Relaxed structures from a DFT study of Al on Zr's site next to F on O's site in HfZrO4 (Pc); polar orthorhombic phase, Hf and Zr in alternate (001) planes, on the O site with 2 Zr at 2.04 to 2.16 Å and 1 Hf at 2.13 Å

They can include metastable forms, forms that only their symmetry keeps from distorting, and reference structures, such as a clean host or a free molecule. Many lattices were held, and may come from another functional. Learned potentials proposed many of the starting structures, and made any amorphous part.

A supercell with the defect (1 Al, 1 F, 24 Hf, 95 O and 23 Zr atoms), relaxed in r2SCAN:
144
Lattice="-5.2731 -10.1022 5.0861 -5.25 5.0511 -10.1482 5.2808 -5.0511 -10.1641" pbc="T T T"
Al -0.413 -1.151 -17.525
O -1.398 -4.87 -16.474
O -1.431 0.126 -16.475
O -0.711 -2.198 -15.973
Hf -2.448 -6.239 -15.226
Hf 0.176 -3.86 -15.224
Hf -2.466 -1.191 -15.201
O -3.811 -5.229 -13.96
O -1.181 -4.862 -13.953
O -1.185 0.19 -13.958
O -3.812 -0.178 -13.938
O -4.537 -7.883 -13.438
O -1.902 -7.239 -13.447
O -4.548 -2.88 -13.423
O 0.71 -2.879 -13.422
O -1.919 -2.181 -13.419
Zr -2.774 -8.941 -12.705
Zr -5.398 -6.238 -12.689
Zr -0.131 -6.233 -12.687
Zr -2.766 -3.877 -12.679
Zr 2.501 -3.871 -12.679
Zr -0.146 -1.19 -12.693
Zr -2.76 1.201 -12.675
O -4.175 -10.352 -11.567
O -1.424 -9.941 -11.411
O -4.03 -5.247 -11.396
O 1.234 -5.242 -11.399
O -1.403 -4.876 -11.398
O 3.866 -4.867 -11.366
O -4.04 -0.193 -11.388
O -1.408 0.182 -11.394
O -3.359 -7.945 -10.863
O -6.001 -7.282 -10.897
O -0.721 -7.264 -10.878
O -3.345 -2.839 -10.871
O 1.903 -2.845 -10.888
O -5.984 -2.196 -10.871
O -0.73 -2.194 -10.861
O -3.369 2.203 -10.841
Hf -2.468 -11.287 -10.178
Hf -5.089 -8.979 -10.209
Hf -2.451 -6.251 -10.151
Hf -5.071 -3.87 -10.15
Hf 0.193 -3.882 -10.159
Hf -5.101 1.158 -10.198
Hf 0.193 -8.925 -10.143
Hf 2.883 -6.237 -10.083
Hf -2.449 -1.158 -10.126
O -3.834 -10.294 -8.946
O -1.187 -9.923 -8.893
O -3.811 -5.222 -8.882
O 1.48 -5.217 -8.88
O -6.437 -4.865 -8.884
O -1.181 -4.868 -8.884
O -3.81 0.002 -8.861
O -6.421 0.228 -8.862
O -1.158 0.183 -8.874
O 4.211 -4.964 -8.795
O -1.934 -12.276 -8.366
O -4.557 -7.934 -8.376
O 0.719 -7.913 -8.351
O -4.536 -2.827 -8.374
O -7.178 -2.159 -8.35
O -7.196 -7.213 -8.339
O -1.922 -7.224 -8.347
O 0.704 -2.888 -8.349
O -1.94 -2.146 -8.333
F -4.646 2.477 -8.263
O 3.387 -7.191 -8.247
Zr -0.141 -11.297 -7.605
Zr -2.785 -8.923 -7.641
Zr 2.499 -8.897 -7.601
Zr -5.393 -6.25 -7.615
Zr -0.137 -6.228 -7.604
Zr -8.042 -3.859 -7.603
Zr -2.769 -3.864 -7.61
Zr 2.512 -3.867 -7.605
Zr -5.407 -1.173 -7.584
Zr -0.121 -1.2 -7.618
Zr -2.696 1.206 -7.537
O -4.037 -10.288 -6.358
O -9.305 -5.238 -6.363
O 1.218 -10.276 -6.333
O -1.41 -9.909 -6.339
O -4.032 -5.233 -6.327
O 1.211 -5.237 -6.314
O -1.408 -4.856 -6.325
O -6.657 -4.848 -6.327
O -4.04 -0.171 -6.32
O -1.396 0.176 -6.321
O -0.724 -12.313 -5.811
O -3.35 -7.903 -5.813
O 1.9 -7.908 -5.785
O -5.977 -7.265 -5.818
O -0.717 -7.243 -5.796
O -8.633 -2.823 -5.843
O -3.352 -2.844 -5.802
O 1.907 -2.85 -5.805
O -5.979 -2.197 -5.796
O -0.719 -2.193 -5.791
O -3.358 2.176 -5.781
Hf -2.439 -11.284 -5.093
Hf -5.076 -8.933 -5.085
Hf 0.172 -8.933 -5.082
Hf -7.703 -6.207 -5.085
Hf -2.451 -6.227 -5.078
Hf -5.076 -3.879 -5.065
Hf 0.176 -3.872 -5.069
Hf -2.459 -1.18 -5.062
Hf 0.195 -14.021 -5.034
O -8.92 -5.067 -3.943
O -3.816 -10.295 -3.823
O -1.197 -9.922 -3.812
O -3.792 -5.228 -3.799
O -6.377 -4.899 -3.797
O -1.186 -4.867 -3.799
O -3.825 -0.184 -3.796
O -1.191 0.194 -3.796
O -1.929 -12.298 -3.301
O -4.562 -7.929 -3.29
O -7.23 -7.227 -3.277
O -1.928 -7.23 -3.277
O -4.547 -2.871 -3.26
O 0.703 -2.874 -3.263
O -1.93 -2.173 -3.278
Zr -2.78 -8.924 -2.545
Zr -0.151 -6.25 -2.542
Zr -5.396 -6.241 -2.525
Zr -2.78 -3.851 -2.519
Zr -0.147 -1.177 -2.537
O -4.038 -10.283 -1.26
O -1.412 -9.912 -1.252
O -4.052 -5.228 -1.242
O -1.399 -4.86 -1.239
O -3.37 -7.883 -0.737
O -6.024 -7.287 -0.749
O -3.337 -2.851 -0.673
O -0.728 -2.214 -0.731
Hf -2.451 -11.275 0
Hf -5.08 -8.928 0.008
Hf -2.462 -6.228 0.015
O -3.83 -10.282 1.252
O -3.819 -5.223 1.278
O -4.562 -7.913 1.771
